Relaxed structures from a DFT study of interstitial Zn at the As core of the 90° Shockley partial in GaAs (F-43m)

They can include metastable forms and reference structures, such as a clean host or a free molecule. Learned potentials proposed many of the starting structures, and made any amorphous part.

The defect in the dipole's cell (As288Ga288Zn), relaxed in r2SCAN:
577
Lattice="19.6274 -19.6999 0.0151 21.968 19.6999 -0.0305 0 0 16.0337" pbc="T T T"
Ga 22.728 -15.994 0.011
As 15.684 -13.53 0.01
As 22.627 -13.537 0.009
Ga 18.006 -12.709 0.012
As 10.975 -10.265 0.017
As 17.968 -10.251 0.01
As 24.879 -10.232 0.004
Ga 20.287 -9.436 0.009
As 20.313 -6.979 0.013
As 27.2 -6.984 0.006
Ga 22.628 -6.156 0.012
Ga 29.506 -6.195 0.022
Ga 8.596 -6.119 0.015
Ga 15.697 -6.144 0.003
As 8.505 -3.662 0.016
As 15.821 -3.688 0
As 22.731 -3.698 0.018
As 29.559 -3.736 0.026
Ga 3.82 -2.865 0.011
Ga 18.178 -2.873 0.008
Ga 25.042 -2.866 0.019
As 18.51 -0.428 0.007
As 25.3 -0.406 0.031
Ga 1.129 0.418 0.021
Ga 20.824 0.421 -0.002
As 35.459 2.826 0.008
As 21.128 2.868 0.005
As 28.124 2.866 0.007
As 14.354 3.001 -0.006
Ga 16.636 3.748 0.004
Ga 23.457 3.707 0.009
Ga 37.771 3.716 -0.014
As 30.59 6.076 0.018
As 16.709 6.183 0.005
As 23.575 6.162 0.003
Ga 32.928 6.943 -0.006
Ga 19.001 6.989 -0.001
Ga 25.902 6.98 0.007
As 12.133 9.421 -0.016
As 19.025 9.435 -0.002
As 25.944 9.439 -0.002
Ga 14.432 10.207 0.018
Ga 21.321 10.263 -0.008
Ga 28.272 10.256 0.005
As 21.287 12.717 -0.016
As 28.248 12.721 -0.01
Ga 16.701 13.456 -0.014
Ga 23.589 13.543 -0.016
As 23.484 15.998 -0.027
Ga 18.878 16.791 -0.017
As 3.465 -0.414 0.077
Ga 7.912 0.4 0.058
Ga 27.603 0.469 0.064
Ga 30.56 3.578 0.074
As 14.414 12.647 0.052
Ga 31.878 -3.014 0.168
Ga 13.878 0.619 0.273
As 32.445 -0.626 0.678
Ga 11.636 0.612 1.306
As 34.738 -0.623 1.746
Ga 12.176 -6.053 1.943
As 12.236 -3.571 1.854
As 10.965 2.934 1.898
Ga 8.704 7.014 1.948
As 16.997 -16.815 2.011
Ga 19.299 -15.98 2.016
As 19.176 -13.53 2.013
As 26.047 -13.503 1.991
Ga 14.472 -12.745 2.014
Ga 21.482 -12.712 2.011
As 14.464 -10.264 2.009
As 21.441 -10.258 2.01
As 28.306 -10.255 1.993
Ga 30.616 -9.506 2.002
Ga 9.814 -9.393 2.025
Ga 16.799 -9.435 2.016
Ga 23.742 -9.431 2.011
As 30.606 -7.078 2.009
As 16.832 -6.968 2.023
As 23.765 -6.979 2.012
As 9.827 -6.902 2.014
Ga 19.168 -6.156 2.02
Ga 26.07 -6.172 2.008
As 5.032 -3.67 2.023
As 19.284 -3.697 2.029
As 26.153 -3.715 2.01
Ga 35.119 -3.041 1.995
Ga 21.615 -2.863 2.023
Ga 28.455 -2.926 2.023
Ga 14.677 -2.811 1.984
As 28.74 -0.467 1.977
As 21.879 -0.409 2.034
Ga 17.484 0.408 2.04
Ga 24.196 0.441 2.022
Ga 39.342 0.439 1.995
As 4.241 2.872 2
As 17.708 2.864 2.009
As 24.604 2.879 2.015
Ga 34.161 3.578 2.002
Ga 20.008 3.696 2.013
Ga 26.977 3.696 2.031
Ga 6.494 3.756 1.962
Ga 13.207 3.822 1.971
As 34.098 6.074 1.991
As 13.267 6.242 2.002
As 20.123 6.151 2.005
As 27.071 6.157 2.015
Ga 29.429 6.935 2.031
Ga 15.572 6.981 2.008
Ga 22.429 6.988 2.007
As 15.583 9.417 2.016
As 22.472 9.445 2
As 29.461 9.424 2.007
Ga 17.874 10.234 2.004
Ga 24.785 10.273 2.001
As 17.844 12.68 2
As 24.765 12.733 1.992
Ga 20.128 13.517 1.993
Ga 27.083 13.569 1.997
As 20.029 15.969 1.983
Ga 22.306 16.813 1.981
As 22.009 19.272 1.996
Ga 32.894 -6.304 2.095
Ga 7.351 -2.791 2.062
As 15.197 -0.401 2.065
Ga 4.661 0.425 2.066
As 31.704 2.769 2.122
As 32.86 -3.871 2.197
As 7.041 -0.337 2.204
Ga 31.008 0.402 2.393
As 11.746 -0.362 3.633
Ga 11.188 -2.751 3.914
As 38.113 -0.43 3.906
Ga 35.738 0.42 3.853
Ga 9.856 3.804 3.928
As 9.845 6.236 3.945
As 20.449 -16.822 4.019
Ga 22.739 -15.991 4.022
As 15.681 -13.54 4.012
As 22.622 -13.541 4.016
Ga 18.004 -12.716 4.014
Ga 24.913 -12.719 4.011
As 10.979 -10.263 4.023
As 17.972 -10.258 4.015
As 24.866 -10.272 4.012
Ga 27.161 -9.475 4.002
Ga 13.303 -9.389 4.005
Ga 20.292 -9.439 4.015
As 20.325 -6.983 4.016
As 27.156 -7.041 4.011
As 13.32 -6.901 3.984
Ga 29.465 -6.331 4.013
Ga 22.638 -6.152 4.015
Ga 15.675 -6.111 4.026
Ga 8.674 -6.003 4.025
As 29.454 -3.916 4.004
As 36.253 -3.774 4.014
As 22.751 -3.697 4.016
As 15.766 -3.645 4.038
As 8.701 -3.496 4.03
Ga 3.798 -2.879 4.019
Ga 18.144 -2.852 4.032
Ga 25.064 -2.869 4.013
As 3.467 -0.423 4.023
As 25.326 -0.416 4.003
Ga 1.159 0.425 4.005
Ga 27.638 0.399 3.952
As 28.135 2.83 4.038
As 14.276 2.871 3.96
As 21.134 2.874 4.02
As 35.428 2.858 3.983
As 7.573 3 3.992
Ga 16.573 3.678 4.005
Ga 23.463 3.715 4.017
Ga 37.765 3.704 3.973
As 16.679 6.131 4.008
As 23.585 6.174 4.011
Ga 32.936 6.946 4.004
Ga 12.135 7.019 4.005
Ga 18.977 6.957 4.008
Ga 25.913 7.001 4.014
As 12.129 9.446 4.01
As 19.014 9.408 4.003
As 25.965 9.467 4.004
Ga 14.441 10.188 4.027
Ga 21.31 10.247 4.004
Ga 28.299 10.301 4.003
As 21.281 12.702 3.997
As 28.308 12.784 3.995
Ga 16.697 13.475 4.007
Ga 23.581 13.53 3.995
As 23.472 15.984 3.986
Ga 18.868 16.815 3.97
As 18.48 -0.407 4.099
Ga 14.041 0.396 4.051
Ga 20.813 0.425 4.066
Ga 30.558 3.611 4.116
As 30.591 6.097 4.063
As 14.43 12.617 4.055
Ga 31.67 -3.048 4.199
Ga 8.074 0.611 4.291
As 31.149 -0.643 4.71
Ga 10.31 0.602 5.332
As 28.871 -0.613 5.8
As 34.816 -0.48 5.876
Ga 39.272 0.421 5.927
As 10.937 2.926 5.91
As 16.968 -16.824 6.011
Ga 19.281 -15.994 6.019
As 19.165 -13.539 6.022
As 26.045 -13.5 6.029
Ga 14.511 -12.7 6.016
Ga 21.473 -12.721 6.022
As 21.433 -10.265 6.022
As 28.309 -10.255 6.006
As 14.486 -10.233 6.005
Ga 30.61 -9.48 6.032
Ga 9.816 -9.393 6.027
Ga 16.818 -9.423 6.017
Ga 23.735 -9.44 6.015
As 16.853 -6.964 6.014
As 23.756 -6.989 6.02
As 30.604 -7.05 6.039
As 9.826 -6.903 6.028
Ga 19.187 -6.152 6.02
Ga 26.061 -6.196 6.018
Ga 12.172 -6.054 6.008
As 5.008 -3.702 6.015
As 19.311 -3.697 6.018
As 26.128 -3.748 6.022
As 12.222 -3.567 6.007
Ga 28.429 -3.017 5.994
Ga 21.646 -2.862 6.023
Ga 35.091 -2.947 5.992
Ga 7.312 -2.813 6.015
As 21.971 -0.415 6.036
Ga 24.293 0.439 6.025
As 4.238 2.879 6.016
As 17.681 2.864 6.02
As 24.607 2.886 6.021
Ga 13.226 3.717 5.975
Ga 19.996 3.691 6.017
Ga 26.963 3.702 6.012
Ga 34.237 3.692 6.021
Ga 6.501 3.759 6.022
As 20.115 6.149 6.015
As 13.252 6.167 5.995
As 27.07 6.163 6.017
As 34.157 6.154 6.003
Ga 15.554 6.948 6.012
Ga 8.709 7.006 5.967
Ga 22.425 6.981 6.013
Ga 29.412 6.98 6.035
As 15.58 9.386 6.022
As 22.468 9.437 6.009
As 29.454 9.454 6.016
Ga 17.871 10.215 6.006
Ga 24.782 10.261 6.008
As 17.849 12.66 5.997
As 24.755 12.718 6
Ga 20.125 13.526 5.995
Ga 27.072 13.544 5.995
As 20.022 15.985 5.978
Ga 22.303 16.826 5.985
As 21.995 19.286 5.964
Ga 32.905 -6.302 6.066
As 32.88 -3.87 6.116
Ga 14.629 -2.782 6.063
As 6.76 -0.403 6.098
Ga 4.486 0.417 6.059
Ga 17.289 0.421 6.088
As 31.91 2.824 6.116
As 14.903 -0.33 6.207
Ga 32.582 0.439 6.35
As 10.201 -0.388 7.64
Ga 35.947 0.387 7.846
Ga 10.814 -2.776 7.916
Ga 9.871 3.774 7.93
As 20.437 -16.824 8.026
Ga 22.727 -15.993 8.029
As 15.683 -13.531 8.024
As 22.626 -13.536 8.026
Ga 18.005 -12.708 8.028
Ga 24.908 -12.674 8.02
As 10.981 -10.252 8.034
As 17.972 -10.248 8.027
As 24.88 -10.231 8.021
Ga 13.314 -9.415 8.013
Ga 20.292 -9.432 8.027
Ga 27.183 -9.43 8.01
As 20.326 -6.973 8.029
As 27.203 -6.982 8.024
As 13.352 -6.944 7.991
Ga 29.508 -6.196 8.04
Ga 8.596 -6.118 8.034
Ga 15.7 -6.14 8.02
Ga 22.644 -6.149 8.028
As 36.249 -3.8 7.974
As 8.505 -3.661 8.036
As 15.823 -3.684 8.016
As 22.765 -3.689 8.03
As 29.564 -3.738 8.035
Ga 3.819 -2.865 8.029
Ga 18.181 -2.869 8.024
Ga 25.087 -2.859 8.027
As 18.512 -0.424 8.023
As 25.498 -0.416 7.965
As 38.244 -0.438 7.959
Ga 1.124 0.418 8.036
Ga 20.828 0.423 8.009
Ga 27.895 0.423 7.956
As 35.451 2.822 7.999
As 7.629 2.881 8.002
As 21.129 2.871 8.021
As 28.179 2.864 7.989
As 14.351 3.003 8.013
Ga 23.46 3.711 8.02
Ga 37.762 3.711 7.997
Ga 16.632 3.752 8.023
As 30.598 6.117 8.027
As 9.839 6.209 7.966
As 16.706 6.186 8.024
As 23.575 6.165 8.019
Ga 12.134 6.987 7.998
Ga 18.998 6.992 8.019
Ga 25.905 6.978 8.022
Ga 32.939 6.961 8.007
As 12.129 9.42 8.011
As 19.023 9.438 8.018
As 25.945 9.438 8.017
Ga 14.437 10.179 8.024
Ga 21.319 10.266 8.011
Ga 28.271 10.259 8.024
As 14.424 12.609 8.042
As 21.285 12.72 8.003
As 28.249 12.723 8.01
Ga 16.698 13.457 7.992
Ga 23.587 13.545 8.003
As 23.483 15.999 7.992
Ga 18.867 16.797 7.981
As 3.461 -0.414 8.094
Ga 7.913 0.399 8.078
Ga 30.58 3.638 8.061
Ga 31.884 -3.036 8.168
Ga 13.873 0.622 8.295
As 32.457 -0.642 8.577
Ga 11.634 0.613 9.328
As 34.744 -0.625 9.71
As 12.237 -3.57 9.872
As 10.964 2.935 9.918
As 16.987 -16.817 10.021
Ga 19.292 -15.982 10.031
As 19.174 -13.531 10.029
As 26.046 -13.501 10.008
Ga 14.473 -12.745 10.029
Ga 21.481 -12.71 10.029
As 14.466 -10.264 10.024
As 21.444 -10.255 10.028
As 28.304 -10.25 10.011
Ga 30.607 -9.491 10.028
Ga 9.816 -9.394 10.044
Ga 16.801 -9.434 10.032
Ga 23.747 -9.425 10.03
As 30.599 -7.06 10.041
As 16.837 -6.966 10.038
As 23.776 -6.972 10.031
As 9.828 -6.902 10.033
Ga 19.173 -6.153 10.033
Ga 26.082 -6.159 10.028
Ga 12.177 -6.052 9.961
As 5.03 -3.671 10.042
As 19.296 -3.694 10.039
As 26.182 -3.702 10.032
Ga 35.125 -3.045 9.988
Ga 21.632 -2.859 10.026
Ga 28.491 -2.908 10.044
Ga 14.677 -2.81 10
As 21.937 -0.41 10.008
As 28.806 -0.45 10.036
Ga 24.284 0.43 9.957
Ga 39.299 0.432 9.977
As 4.241 2.873 10.017
As 17.707 2.867 10.026
As 24.623 2.874 10.012
Ga 34.157 3.573 10
Ga 20.009 3.699 10.027
Ga 26.997 3.672 10.021
Ga 6.494 3.758 9.98
Ga 13.205 3.823 9.991
As 27.082 6.14 10.02
As 34.103 6.072 10.001
As 13.267 6.242 10.022
As 20.123 6.154 10.022
Ga 29.433 6.938 10.048
Ga 8.703 7.017 9.967
Ga 15.572 6.984 10.029
Ga 22.429 6.988 10.023
As 15.581 9.418 10.038
As 22.471 9.446 10.018
As 29.462 9.426 10.027
Ga 17.87 10.24 10.022
Ga 24.785 10.272 10.018
As 17.836 12.688 10.014
As 24.763 12.732 10.01
Ga 20.121 13.523 10.007
Ga 27.082 13.568 10.016
As 20.016 15.975 9.99
Ga 22.294 16.816 9.992
As 21.979 19.274 9.997
Ga 32.912 -6.364 10.08
As 32.902 -3.958 10.143
Ga 7.349 -2.791 10.081
As 15.197 -0.4 10.08
Ga 4.657 0.425 10.083
Ga 17.484 0.41 10.053
As 31.704 2.792 10.089
As 7.038 -0.337 10.222
Ga 31.092 0.407 10.285
As 11.748 -0.363 11.652
Ga 11.188 -2.752 11.932
As 38.125 -0.43 11.925
Ga 35.745 0.402 11.855
Ga 9.855 3.807 11.946
As 20.446 -16.821 12.033
Ga 22.738 -15.988 12.038
As 15.676 -13.549 12.028
As 22.626 -13.536 12.033
Ga 18 -12.72 12.031
Ga 24.918 -12.707 12.027
As 10.98 -10.272 12.041
As 17.97 -10.262 12.031
As 24.879 -10.257 12.03
Ga 13.302 -9.393 12.021
Ga 20.29 -9.442 12.031
Ga 27.175 -9.444 12.02
As 20.323 -6.985 12.031
As 27.185 -7.002 12.034
As 13.32 -6.904 12.001
Ga 22.635 -6.154 12.03
Ga 29.489 -6.231 12.045
Ga 15.676 -6.112 12.04
Ga 8.674 -6.005 12.043
As 36.245 -3.761 12.03
As 22.749 -3.699 12.028
As 8.7 -3.497 12.048
Ga 3.791 -2.877 12.034
Ga 18.149 -2.852 12.04
Ga 25.063 -2.873 12.028
As 3.454 -0.421 12.034
As 25.293 -0.416 11.992
Ga 1.141 0.425 12.009
Ga 20.842 0.42 12.047
Ga 27.59 0.42 11.976
As 35.414 2.842 11.99
As 14.278 2.87 11.977
As 21.142 2.87 12.026
As 7.573 3.001 12.009
Ga 16.573 3.681 12.023
Ga 23.473 3.704 12.02
Ga 37.754 3.693 11.988
As 16.678 6.136 12.03
As 9.845 6.239 11.963
As 23.589 6.165 12.021
Ga 32.939 6.932 12.017
Ga 12.135 7.024 12.023
Ga 18.976 6.96 12.025
Ga 25.919 6.989 12.021
As 19.011 9.412 12.021
As 12.13 9.452 12.028
As 25.967 9.457 12.017
Ga 21.307 10.25 12.021
Ga 28.3 10.296 12.023
As 21.275 12.706 12.012
As 28.308 12.781 12.013
Ga 16.692 13.486 12.023
Ga 23.576 13.532 12.01
As 23.463 15.986 11.999
Ga 18.865 16.816 11.986
As 29.521 -3.788 12.06
As 15.769 -3.646 12.051
Ga 31.816 -3.039 12.122
As 32.362 -0.642 12.098
As 18.499 -0.408 12.098
Ga 14.044 0.395 12.067
As 28.129 2.834 12.058
Ga 30.558 3.591 12.099
As 30.594 6.082 12.08
Ga 14.442 10.195 12.052
As 14.428 12.623 12.079
Ga 8.074 0.613 12.307
Ga 10.309 0.603 13.348
Zn 30.546 -0.338 13.493
Ga 39.278 0.42 13.949
As 10.938 2.927 13.926
As 16.962 -16.827 14.029
Ga 19.276 -15.997 14.036
As 19.162 -13.543 14.039
As 26.047 -13.496 14.045
Ga 14.507 -12.712 14.033
Ga 21.471 -12.725 14.039
As 21.428 -10.271 14.038
As 14.48 -10.244 14.022
As 28.313 -10.246 14.022
Ga 30.612 -9.463 14.044
Ga 9.815 -9.4 14.043
Ga 16.813 -9.429 14.033
Ga 23.728 -9.447 14.032
As 16.847 -6.97 14.029
As 23.739 -7.001 14.038
As 9.826 -6.909 14.044
Ga 19.18 -6.156 14.034
Ga 26.039 -6.211 14.039
Ga 12.172 -6.057 14.025
As 26.087 -3.774 14.049
As 5.005 -3.702 14.029
As 19.302 -3.702 14.032
As 12.224 -3.57 14.023
Ga 21.635 -2.868 14.034
Ga 35.118 -2.947 14.041
Ga 7.31 -2.812 14.03
As 35.015 -0.46 14.008
As 21.947 -0.42 14.042
Ga 24.256 0.441 14.031
As 4.237 2.88 14.03
As 17.687 2.861 14.033
As 24.601 2.883 14.036
Ga 13.228 3.716 13.99
Ga 20.003 3.685 14.028
Ga 26.954 3.704 14.039
Ga 34.242 3.666 14.039
Ga 6.501 3.762 14.037
As 20.118 6.144 14.028
As 34.15 6.133 14.024
As 13.254 6.166 14.009
As 27.067 6.162 14.035
Ga 8.711 7.013 13.983
Ga 15.553 6.957 14.035
Ga 22.429 6.975 14.025
As 22.468 9.433 14.022
As 29.455 9.439 14.034
Ga 17.87 10.22 14.024
Ga 24.782 10.257 14.02
As 17.844 12.667 14.016
As 24.754 12.715 14.012
Ga 20.122 13.528 14.014
Ga 27.069 13.544 14.011
As 20.017 15.986 13.998
Ga 22.299 16.826 14.002
As 22 19.287 13.983
As 30.612 -7.027 14.054
Ga 32.912 -6.274 14.095
As 32.891 -3.836 14.143
Ga 28.371 -3.013 14.056
Ga 14.632 -2.783 14.077
As 28.378 -0.579 14.065
As 6.756 -0.402 14.111
Ga 4.48 0.418 14.069
Ga 17.305 0.417 14.095
As 31.894 2.782 14.135
Ga 29.415 6.96 14.058
As 15.577 9.398 14.051
As 14.915 -0.333 14.219
Ga 32.811 0.468 14.456
As 10.199 -0.388 15.654
Ga 10.814 -2.776 15.93
Ga 9.871 3.776 15.945
As 20.437 -16.825 16.043
Ga 24.908 -12.675 16.037
Ga 13.309 -9.424 16.03
Ga 27.184 -9.432 16.028
As 13.349 -6.95 16.008
As 36.257 -3.803 16.022
As 38.317 -0.44 16.016
Ga 36.049 0.409 15.996
As 7.63 2.882 16.017
As 9.84 6.211 15.98
Ga 12.137 6.987 16.009
